Relaxed point defects in Ag2MgSiSe3S (Cm)

Each is one defect in a periodic cell, named by the atoms that it adds and removes. Nearby atoms may have rearranged, and its site needn't be the most stable one. Unless it was free, the lattice is the bulk crystal's, which may come from another functional.

Mg in place of one Se atom (Ag12Mg7S6Se17Si6, charge +2), relaxed in r2SCAN:
48
Lattice="3.9656 8.0941 -5.9898 4.0334 8.0941 5.9865 7.999 -8.0941 -0.0033" pbc="T T T"
S 11.744 -0.098 -4.328
S 7.835 3.93 -4.236
Mg 9.69 5.531 -4.057
Mg 5.965 7.83 -3.219
Si 9.907 0.085 -2.99
Si 6.059 3.979 -3.014
Mg 11.341 2.161 -2.856
Si 10.04 8.238 -2.884
Mg 9.994 -4.008 -2.846
Se 5.786 10.205 -1.904
Se 6.204 2.073 -1.748
Se 14.041 5.805 -1.746
Se 9.848 10.124 -1.662
Se 5.861 -2.25 -1.593
Se 9.939 -1.753 -1.575
Se 2.036 1.786 -1.606
Se 5.962 5.794 -1.646
Se 10.036 6.35 -1.631
Ag 3.634 -2.78 -0.26
Ag 4.206 1.88 -0.064
Ag 7.943 -6.317 -0.022
Ag 7.847 -1.642 -0.037
Ag 12.058 5.779 -0.034
Ag 7.959 6.34 -0.041
Ag 7.749 9.992 0.004
Ag 3.932 5.916 0.071
Ag 11.89 10.137 0.051
Ag 8.004 14.13 0.105
Ag 7.66 1.998 0.324
Ag 12.563 2.314 0.349
Se 8.074 -4.036 1.517
S 3.731 3.88 1.529
Se 8.32 4.158 1.529
Se 12.182 7.955 1.504
Se 4.226 8.111 1.528
Se 4.355 -0.212 1.576
S 7.791 8.115 1.697
Se 8.202 12.047 1.67
S 7.824 0.015 1.813
S 11.883 4.129 1.863
Mg 5.959 4.083 2.721
Si 2.041 4.078 2.804
Mg 9.986 7.984 2.859
Si 6.051 8.109 2.939
Mg 10.049 -0.015 2.953
Si 10.073 4.002 3.003
Se 5.839 6.206 4.177
Se 9.951 2.162 4.331

Mg in place of one Se atom (Ag12Mg7S6Se17Si6, charge +4), relaxed in r2SCAN:
48
Lattice="3.9656 8.0941 -5.9898 4.0334 8.0941 5.9865 7.999 -8.0941 -0.0033" pbc="T T T"
S 11.874 0.296 -4.466
S 7.918 4.15 -4.287
Si 10.244 -0.828 -3.809
Mg 8.589 2.098 -3.243
Si 6.049 4.084 -3.112
Mg 5.947 7.991 -3.079
Si 10.004 8.225 -2.769
Se 6.362 2.088 -1.893
Se 10.381 -1.823 -1.831
Se 5.679 10.211 -1.79
Se 5.933 5.816 -1.685
Se 14.001 5.806 -1.659
Se 6.074 -2.251 -1.61
Se 2.249 1.8 -1.578
Se 9.839 6.29 -1.611
Se 9.747 10.06 -1.496
Ag 8.404 -2.729 -0.501
Ag 8.109 -5.805 -0.263
Ag 11.83 5.401 -0.286
Ag 11.888 10.672 -0.241
Ag 3.982 -1.992 -0.133
Ag 4.376 1.946 0.007
Ag 7.519 9.841 0.022
Ag 7.83 6.27 0.056
Ag 7.782 14.358 0.24
Ag 12.507 2.346 0.449
Ag 4.267 5.903 0.359
Ag 7.351 1.919 0.554
Se 12.323 8.079 1.342
Se 8.304 12.035 1.463
Se 8.186 4.116 1.613
Se 8.099 -4.07 1.671
Se 4.271 -0.046 1.693
S 3.789 3.876 1.682
Se 4.191 8.145 1.67
S 7.672 -0.164 1.837
S 7.738 8.049 1.77
Mg 6.156 -2.35 1.85
S 11.863 4.221 1.865
Mg 9.958 7.862 2.795
Si 2.055 4.004 2.931
Mg 9.92 -0.089 2.952
Si 10.025 3.998 2.969
Mg 5.921 4.09 2.991
Mg 6.127 12.002 2.963
Si 6.026 8.066 3.06
Se 9.998 2.147 4.28
Se 5.854 6.246 4.453

Mg in place of one Se atom (Ag12Mg7S6Se17Si6, charge -2), loosely relaxed in r2SCAN:
48
Lattice="3.9656 8.0941 -5.9898 4.0334 8.0941 5.9865 7.999 -8.0941 -0.0033" pbc="T T T"
S 8.034 4.68 -4.622
S 11.55 0.064 -4.368
Mg 5.821 8.17 -3.279
Mg 9.982 4.192 -3.17
Si 9.875 0.106 -3.073
Si 6.411 4.002 -3.136
Mg 5.836 0.099 -2.925
Se 9.863 1.986 -1.755
Se 6.038 6.012 -1.822
Se 10.217 9.907 -1.766
Se 5.907 -2.221 -1.72
Se 10.007 -1.766 -1.747
Se 14.006 5.825 -1.749
Se 6.016 10.268 -1.704
Se 10.225 6.221 -1.599
Se 5.546 1.497 -0.87
Ag 8.276 -6.222 -0.065
Ag 7.918 -1.808 -0.086
Ag 11.901 2.193 -0.085
Ag 8.014 6.2 -0.144
Ag 8.184 10.149 -0.089
Ag 7.971 14.333 -0.102
Ag 4.194 5.646 -0.025
Ag 7.931 1.751 0.073
Ag 12.106 10.622 0.085
Ag 12.09 6.085 0.241
Ag 2.654 -1.333 0.526
Mg 5.164 -0.544 0.61
Ag 3.142 1.333 0.579
Se 4.298 8.03 1.297
Se 8.265 -4.06 1.493
Se 8.355 4.03 1.466
S 7.913 8.136 1.503
Se 8.398 12.267 1.45
S 3.773 3.759 1.562
Se 12.037 8.339 1.579
S 11.9 4.038 1.674
S 8.236 -0.121 1.764
Mg 6.04 3.891 2.711
Si 6.126 8.109 2.678
Mg 6.17 12.262 2.749
Si 6.317 -0.111 2.872
Mg 10.326 -0.028 2.944
Si 2.091 3.98 2.889
Si 10.139 4.024 2.918
Se 6.038 6.217 3.965
Se 6.107 9.965 3.989
Se 10.15 2.201 4.294

Mg in place of one Se atom (Ag12Mg7S6Se17Si6, charge +3, atomic moments summing to 0.6 μB), loosely relaxed in r2SCAN:
48
Lattice="3.9656 8.0941 -5.9898 4.0334 8.0941 5.9865 7.999 -8.0941 -0.0033" pbc="T T T"
S 11.773 -0.133 -4.352
S 7.807 3.927 -4.259
Mg 9.681 5.52 -4.047
Mg 6.03 7.817 -3.165
Si 9.92 -0.127 -3.146
Mg 11.385 2.092 -2.998
Si 6.049 3.981 -3.014
Si 10.036 8.24 -2.879
Mg 9.986 -4.024 -2.804
Se 5.76 10.201 -1.895
Se 6.204 2.076 -1.753
Se 14.035 5.806 -1.729
Se 9.83 10.124 -1.651
Se 5.857 -2.23 -1.587
Se 2.057 1.776 -1.593
Se 5.96 5.78 -1.627
Se 10.016 6.345 -1.631
Se 9.953 -1.725 -1.536
Ag 3.642 -2.711 -0.243
Ag 4.22 1.898 -0.05
Ag 12.011 5.706 -0.054
Ag 7.966 -6.317 -0.037
Ag 7.815 -1.653 -0.01
Ag 7.959 6.342 -0.028
Ag 7.748 10.014 0.013
Ag 11.888 10.182 0
Ag 3.982 5.916 0.122
Ag 8.059 14.081 0.069
Ag 7.564 2.022 0.396
Ag 12.582 2.363 0.385
Se 12.175 7.953 1.436
Se 8.093 -4.034 1.502
S 3.738 3.885 1.544
Se 8.312 4.175 1.539
Se 4.217 8.147 1.518
Se 4.357 -0.196 1.581
S 7.787 8.138 1.683
Se 8.163 12.071 1.694
S 7.823 0.027 1.827
S 11.892 4.167 1.896
Mg 5.96 4.081 2.732
Si 2.047 4.076 2.817
Mg 9.956 7.988 2.874
Si 6.044 8.126 2.92
Mg 10.048 -0.01 2.954
Si 10.055 4.023 3.015
Se 5.855 6.223 4.16
Se 9.969 2.171 4.331

Mg in place of one Se atom (Ag12Mg7S6Se17Si6, charge -1, atomic moments summing to 0.5 μB), relaxed in r2SCAN:
48
Lattice="3.9656 8.0941 -5.9898 4.0334 8.0941 5.9865 7.999 -8.0941 -0.0033" pbc="T T T"
S 11.629 0.026 -4.371
S 7.802 4.385 -4.361
Mg 5.881 8.067 -3.307
Si 9.933 0.041 -3.085
Si 6.074 4.146 -3.062
Mg 9.982 4.159 -3.111
Se 2.076 1.831 -1.928
Se 9.941 1.913 -1.76
Se 6 10.202 -1.754
Se 5.809 -2.227 -1.661
Se 9.971 -1.802 -1.712
Se 5.864 2.251 -1.669
Se 14.158 5.765 -1.731
Se 5.99 5.992 -1.702
Se 10.176 6.284 -1.66
Se 10.213 9.987 -1.645
Ag 8.185 -6.186 -0.054
Ag 7.833 -1.724 -0.09
Ag 7.878 1.71 -0.073
Ag 11.964 2.154 -0.05
Ag 8.086 6.128 -0.061
Ag 8.09 10.064 -0.096
Ag 8.244 14.373 -0.058
Ag 4.015 5.69 0.038
Ag 12.158 5.957 0.053
Ag 12.132 10.456 0.174
Mg 5.447 0.063 0.453
Ag 3.134 -1.391 0.583
Ag 3.046 1.319 0.555
Se 4.281 8.011 1.374
Se 8.254 -4.012 1.496
S 3.785 3.694 1.531
Se 8.29 3.954 1.454
S 7.88 8.108 1.521
Se 12.115 8.157 1.548
Se 8.279 12.214 1.501
S 8.155 -0.024 1.747
S 11.847 4.022 1.662
Si 6.118 8.064 2.736
Mg 6.012 3.916 2.765
Mg 14.029 4.122 2.831
Si 6.226 0.046 2.919
Si 2.099 3.944 2.869
Si 10.083 4.011 2.913
Mg 10.256 -0.057 2.965
Mg 9.913 8.105 2.978
Se 6.123 6.192 4.035
Se 10.108 2.181 4.304

Mg in place of one Ag atom (Ag11Mg7S6Se18Si6, charge +1), relaxed in r2SCAN:
48
Lattice="3.9656 8.0941 -5.9898 4.0334 8.0941 5.9865 7.999 -8.0941 -0.0033" pbc="T T T"
S 11.794 0.071 -4.404
S 7.768 4.046 -4.333
Si 10.02 0.041 -3.106
Si 6.022 4.04 -3.081
Mg 9.914 4.077 -3.094
Mg 5.991 8.057 -3.1
Se 10.029 -1.797 -1.754
Se 13.978 5.842 -1.752
Se 5.999 -2.215 -1.718
Se 1.951 1.847 -1.684
Se 9.999 1.863 -1.742
Se 5.987 2.198 -1.728
Se 5.998 5.875 -1.716
Se 9.995 6.262 -1.715
Se 10.004 9.934 -1.731
Se 5.993 10.269 -1.737
Mg 7.989 -6.15 -0.033
Ag 3.986 -2.168 -0.005
Ag 8.002 -1.877 -0.034
Ag 7.984 1.877 -0.013
Ag 3.986 2.135 -0.003
Ag 11.989 2.168 -0.017
Ag 3.994 5.934 0.004
Ag 11.99 5.91 -0.007
Ag 7.99 6.213 0.022
Ag 7.997 9.972 -0.013
Ag 11.98 10.257 -0.001
Ag 7.974 14.294 -0.009
Se 8.215 -4.081 1.484
Se 4.239 -0.013 1.522
Se 8.252 4.028 1.539
Se 4.213 8.105 1.527
Se 12.233 8.09 1.502
Se 8.221 12.14 1.521
S 3.818 4.033 1.644
S 7.82 -0.012 1.653
S 11.833 4.032 1.671
S 7.793 8.111 1.684
Si 6.071 -0.003 2.905
Mg 9.977 -0.045 2.869
Si 2.086 4 2.897
Mg 5.995 4.04 2.884
Si 10.087 4.058 2.904
Mg 14.005 4.083 2.878
Si 6.036 8.074 2.904
Mg 9.989 8.092 2.882
Se 10.066 2.184 4.297
Se 6.017 6.255 4.272

Si in place of one S atom (Ag12Mg6S5Se18Si7, charge -2), relaxed in r2SCAN:
48
Lattice="3.9656 8.0941 -5.9898 4.0334 8.0941 5.9865 7.999 -8.0941 -0.0033" pbc="T T T"
Si 11.869 0.011 -4.625
S 7.808 4.04 -4.265
Si 10.154 -0.002 -3.209
Mg 10.002 3.989 -3.068
Mg 5.916 8.071 -3.139
Si 6.065 3.984 -3.009
Se 9.936 -1.861 -1.756
Se 1.916 1.876 -1.823
Se 10.099 9.975 -1.773
Se 5.908 -2.203 -1.692
Se 9.935 1.824 -1.707
Se 6.007 5.846 -1.688
Se 14.134 5.849 -1.675
Se 10.086 6.264 -1.738
Se 5.984 10.319 -1.713
Se 5.964 2.188 -1.591
Ag 8.051 9.843 -0.172
Ag 7.97 -1.768 -0.056
Ag 3.904 5.889 -0.068
Ag 8.066 6.297 -0.086
Ag 7.907 -6.123 0.033
Ag 3.846 -2.172 0.025
Ag 3.789 2.073 -0.007
Ag 11.918 2.202 -0.045
Ag 12.115 6.083 0
Ag 8.003 1.865 0.057
Ag 12.079 10.177 0.067
Ag 7.995 14.097 0.258
Se 8.224 -3.925 1.531
Se 8.216 4.123 1.458
Se 4.21 8.086 1.472
Se 4.296 -0.02 1.564
S 3.792 4.008 1.634
S 11.794 4.104 1.62
Se 12.08 8.107 1.642
Se 8.31 11.884 1.572
S 7.93 0.003 1.719
S 7.802 8.089 1.657
Mg 5.981 4.084 2.812
Mg 14.009 4.108 2.802
Si 6.146 0.009 2.896
Si 2.047 4.063 2.905
Si 10.037 4.1 2.861
Si 6.03 8.094 2.869
Mg 10.097 -0.006 3.008
Mg 9.911 8.117 2.965
Se 10.035 2.282 4.227
Se 5.968 6.251 4.212

Si in place of one S atom (Ag12Mg6S5Se18Si7, charge -1, atomic moments summing to 0.5 μB), relaxed in r2SCAN:
48
Lattice="3.9656 8.0941 -5.9898 4.0334 8.0941 5.9865 7.999 -8.0941 -0.0033" pbc="T T T"
S 7.789 4.076 -4.313
Si 11.951 -0.028 -4.247
Si 10.004 -0.011 -3.076
Mg 9.971 3.972 -3.1
Si 6.042 4.091 -3.057
Mg 6.116 8.075 -2.904
Se 2.02 1.881 -1.834
Se 5.929 2.209 -1.757
Se 13.948 5.865 -1.812
Se 10.081 6.221 -1.762
Se 5.984 -2.216 -1.714
Se 9.834 -1.855 -1.66
Se 9.858 1.836 -1.662
Se 10.03 9.928 -1.745
Se 6.076 5.82 -1.568
Se 6.101 10.352 -1.608
Ag 7.964 -6.678 -0.197
Ag 7.917 14.733 -0.207
Ag 11.932 2.172 -0.113
Ag 3.889 5.918 -0.078
Ag 3.95 -2.135 -0.017
Ag 7.864 1.895 0.049
Ag 3.947 2.117 0.002
Ag 12.052 5.961 0.045
Ag 8.155 6.244 0.01
Ag 11.994 10.23 0.042
Ag 8.114 10.23 0.121
Ag 7.914 -2.11 0.171
Se 8.221 -4.334 1.501
Se 8.221 4.075 1.513
Se 4.236 8.099 1.459
Se 8.275 12.413 1.518
Se 4.27 -0.012 1.565
S 7.851 -0.042 1.63
S 3.795 4.034 1.634
S 11.803 4.018 1.644
Se 12.118 8.095 1.572
S 7.835 8.167 1.575
Mg 5.971 4.03 2.843
Mg 14.002 4.135 2.842
Si 6.082 8.122 2.817
Si 6.123 -0.018 2.896
Mg 10.032 0.009 2.87
Si 2.048 3.984 2.889
Si 10.054 4.054 2.892
Mg 9.929 8.082 2.896
Se 9.998 2.219 4.24
Se 6.055 6.267 4.156

Si in place of one Se atom (Ag12Mg6S6Se17Si7, charge -2), relaxed in r2SCAN:
48
Lattice="3.9656 8.0941 -5.9898 4.0334 8.0941 5.9865 7.999 -8.0941 -0.0033" pbc="T T T"
S 11.802 -0.084 -4.434
S 7.73 4.141 -4.429
Mg 6.099 0.09 -3.083
Si 6.015 4.091 -3.127
Mg 9.933 4.059 -3.145
Mg 5.856 8.195 -3.103
Si 10.096 0.051 -3.034
Si 9.957 8.116 -2.972
Se 10.082 -1.955 -1.819
Si 9.923 1.908 -1.793
Se 14.011 5.95 -1.796
Se 6.003 5.957 -1.782
Se 5.966 -2.154 -1.726
Se 2.002 1.794 -1.689
Se 6.188 2.318 -1.712
Se 9.869 6.246 -1.687
Se 5.82 10.4 -1.717
Se 9.978 9.957 -1.622
Ag 8.075 -1.656 -0.18
Ag 4.121 2.238 -0.156
Ag 11.975 5.86 -0.105
Ag 7.812 9.903 -0.1
Ag 8.48 1.377 0.024
Ag 11.486 2.11 0.011
Ag 4.004 5.926 -0.013
Ag 7.973 14.176 -0.047
Ag 7.988 -6.15 0.098
Ag 3.987 -1.962 0.059
Ag 7.902 6.104 0.119
Ag 12.011 10.176 0.113
Se 8.269 -3.896 1.431
Se 8.213 3.909 1.544
Se 12.273 7.959 1.476
Se 4.326 8.12 1.501
Se 8.195 12.057 1.496
Se 4.19 0.154 1.593
S 3.854 4.035 1.656
S 11.788 4.035 1.685
S 7.897 8.096 1.696
S 7.761 -0.105 1.841
Mg 10.046 0.091 2.811
Mg 6.004 4.015 2.905
Si 2.067 4.09 2.859
Si 10.038 4.074 2.923
Si 6.122 8.063 2.915
Mg 5.978 12.059 2.869
Se 10.036 2.238 4.3
Se 6.068 6.218 4.262

Si in place of one Se atom (Ag12Mg6S6Se17Si7, charge -1, atomic moments summing to 0.5 μB), relaxed in r2SCAN:
48
Lattice="3.9656 8.0941 -5.9898 4.0334 8.0941 5.9865 7.999 -8.0941 -0.0033" pbc="T T T"
S 11.799 -0.094 -4.433
S 7.741 4.127 -4.446
Mg 9.961 4.154 -3.242
Si 10.068 0.022 -3.101
Si 6.069 4.044 -3.107
Mg 5.884 8.124 -3.112
Si 9.985 1.966 -1.906
Se 10.057 -1.898 -1.784
Se 5.999 5.897 -1.753
Se 5.986 -2.161 -1.708
Se 2.014 1.803 -1.677
Se 6.267 2.238 -1.702
Se 14.005 5.883 -1.748
Se 9.911 6.274 -1.718
Se 5.723 10.337 -1.726
Se 9.955 9.963 -1.627
Ag 4.158 2.208 -0.165
Ag 8.067 -1.602 -0.13
Ag 11.954 5.837 -0.076
Ag 7.764 9.925 -0.142
Ag 3.985 -1.977 0.031
Ag 11.435 2.082 0.044
Ag 3.996 5.886 0.009
Ag 7.992 14.127 -0.003
Ag 7.994 -6.162 0.096
Ag 8.601 1.654 0.065
Ag 7.936 6.134 0.081
Ag 12.007 10.177 0.073
Se 8.28 -3.886 1.389
Se 12.238 7.975 1.474
Se 4.271 8.083 1.533
Se 4.202 0.133 1.577
Se 8.212 3.979 1.578
Se 8.224 12.014 1.557
S 3.825 3.988 1.68
S 11.801 4.021 1.699
S 7.847 8.112 1.666
S 7.793 0.002 1.784
Mg 10.026 0.034 2.894
Mg 5.979 4.028 2.92
Si 2.026 4.056 2.864
Si 10.054 4.07 2.944
Si 6.097 8.08 2.915
Mg 10.055 8.138 2.871
Mg 5.987 12.083 2.907
Si 6.015 0.048 2.982
Se 10.044 2.231 4.311
Se 6.047 6.238 4.263

Si in place of one Ag atom (Ag11Mg6S6Se18Si7, charge +3), loosely relaxed in r2SCAN:
48
Lattice="3.9656 8.0941 -5.9898 4.0334 8.0941 5.9865 7.999 -8.0941 -0.0033" pbc="T T T"
S 11.763 0.243 -4.71
S 7.663 4.047 -4.404
Mg 6.093 8.001 -3.253
Si 9.918 0.184 -3.175
Mg 9.789 4.155 -3.201
Si 5.976 4.056 -3.082
Mg 9.974 -3.91 -2.97
Se 10.183 -1.611 -1.813
Se 9.99 1.989 -1.83
Se 13.873 5.679 -1.787
Se 5.992 10.146 -1.827
Se 6.055 -2.191 -1.651
Se 5.995 2.209 -1.728
Se 6.01 5.909 -1.743
Se 9.987 6.24 -1.709
Se 9.991 9.922 -1.745
Se 1.883 1.825 -1.417
Si 7.986 -6.097 -0.055
Ag 3.964 -2.178 -0.053
Ag 8.135 -1.752 -0.097
Ag 11.998 2.201 -0.092
Ag 8.003 1.863 -0.018
Ag 4.108 2.167 0.044
Ag 11.945 5.764 0.026
Ag 4.077 6.046 0.048
Ag 7.984 9.957 -0.019
Ag 11.856 10.188 0.034
Ag 7.887 14.203 -0.012
Ag 7.975 6.227 0.088
Se 8.227 -4.172 1.264
Se 4.351 -0.042 1.447
Se 12.16 8.021 1.461
Se 8.348 3.981 1.613
S 3.859 4.076 1.604
Se 4.15 8.194 1.598
Se 8.127 12.112 1.572
S 7.907 -0.007 1.7
S 11.905 3.949 1.766
S 7.707 8.158 1.768
Si 6.114 -0.028 2.908
Si 2.16 3.88 2.855
Mg 6.034 4.014 2.874
Mg 9.941 8.097 2.909
Mg 9.993 -0.146 2.987
Si 10.169 4.112 2.964
Si 5.946 8.004 2.953
Se 5.951 6.201 4.306
Se 10.133 2.167 4.549

Si in place of one Ag atom (Ag11Mg6S6Se18Si7, charge +2, atomic moments summing to 0.6 μB), loosely relaxed in r2SCAN:
48
Lattice="3.9656 8.0941 -5.9898 4.0334 8.0941 5.9865 7.999 -8.0941 -0.0033" pbc="T T T"
S 11.745 0.118 -4.442
S 7.713 4.039 -4.383
Mg 9.846 4.078 -3.16
Mg 6.026 8.035 -3.159
Si 9.966 0.068 -3.087
Si 5.995 4.046 -3.097
Se 9.974 1.91 -1.765
Se 13.942 5.766 -1.78
Se 5.99 10.223 -1.778
Se 5.998 -2.177 -1.685
Se 10.079 -1.745 -1.719
Se 5.994 2.206 -1.742
Se 5.996 5.884 -1.738
Se 9.996 6.226 -1.73
Se 10.013 9.919 -1.724
Se 1.994 1.887 -1.639
Si 8.041 -6.165 -0.073
Ag 8.031 -1.809 -0.05
Ag 11.98 2.202 -0.063
Ag 3.947 -2.166 -0.024
Ag 7.982 1.868 -0.003
Ag 4.064 2.133 0.018
Ag 11.975 5.831 -0.017
Ag 4.057 5.995 0.044
Ag 7.981 6.189 0.027
Ag 7.991 9.969 -0.021
Ag 11.935 10.175 0.039
Ag 7.943 14.308 0.01
Se 8.224 -4.143 1.344
Se 4.287 -0.028 1.501
Se 12.203 8.023 1.508
Se 8.179 12.138 1.518
S 3.846 4.041 1.618
Se 8.281 4.008 1.586
Se 4.185 8.167 1.552
S 7.869 -0.004 1.691
S 11.848 4.005 1.71
S 7.756 8.115 1.689
Mg 9.999 -0.072 2.942
Si 6.092 -0.02 2.913
Si 2.128 3.942 2.865
Mg 6.002 4.032 2.902
Si 10.113 4.115 2.933
Mg 14.004 4.164 2.902
Si 6.006 8.064 2.906
Mg 9.96 8.103 2.878
Se 5.971 6.259 4.281
Se 10.121 2.223 4.439

Si in place of one Mg atom (Ag12Mg5S6Se18Si7, charge +2), relaxed in r2SCAN:
48
Lattice="3.9656 8.0941 -5.9898 4.0334 8.0941 5.9865 7.999 -8.0941 -0.0033" pbc="T T T"
S 7.77 4.078 -4.376
S 4.046 8.08 -4.238
Si 5.996 4.116 -3.2
Mg 9.933 4.035 -3.115
Si 5.928 8.083 -3.072
Si 10.119 -0.01 -2.954
Si 9.922 8.084 -2.966
Se 6.003 -2.179 -1.761
Se 6.025 6.109 -1.787
Se 5.937 10.061 -1.789
Se 10.038 -1.862 -1.658
Se 1.979 1.851 -1.746
Se 10.021 1.858 -1.678
Se 6.01 2.367 -1.731
Se 13.962 5.705 -1.717
Se 9.925 6.219 -1.685
Se 9.929 9.936 -1.667
Ag 7.989 -6.278 -0.053
Ag 3.995 -2.159 -0.059
Ag 3.949 2.126 -0.062
Ag 8.018 14.364 -0.071
Ag 7.952 -1.919 -0.004
Ag 7.985 1.837 0.012
Ag 4.054 5.969 0.025
Ag 11.947 5.953 0.005
Ag 7.908 9.981 0.018
Ag 11.994 10.244 -0.008
Ag 11.935 2.075 0.114
Ag 8.018 6.216 0.132
Se 8.193 -4.111 1.477
Se 8.2 4.002 1.531
Se 12.438 8.096 1.52
Se 8.168 12.21 1.481
Se 3.934 -0.004 1.607
S 3.828 3.983 1.626
Se 4.183 8.044 1.602
S 7.605 -0.037 1.661
S 11.794 4.058 1.651
S 7.838 8.138 1.703
Si 2.048 3.97 2.793
Mg 9.866 -0.092 2.901
Mg 5.983 4.035 2.898
Si 10.045 4.034 2.901
Mg 13.946 4.057 2.884
Si 6.066 8.095 2.915
Mg 10.079 8.167 2.872
Se 10.001 2.167 4.241
Se 6.038 6.247 4.245
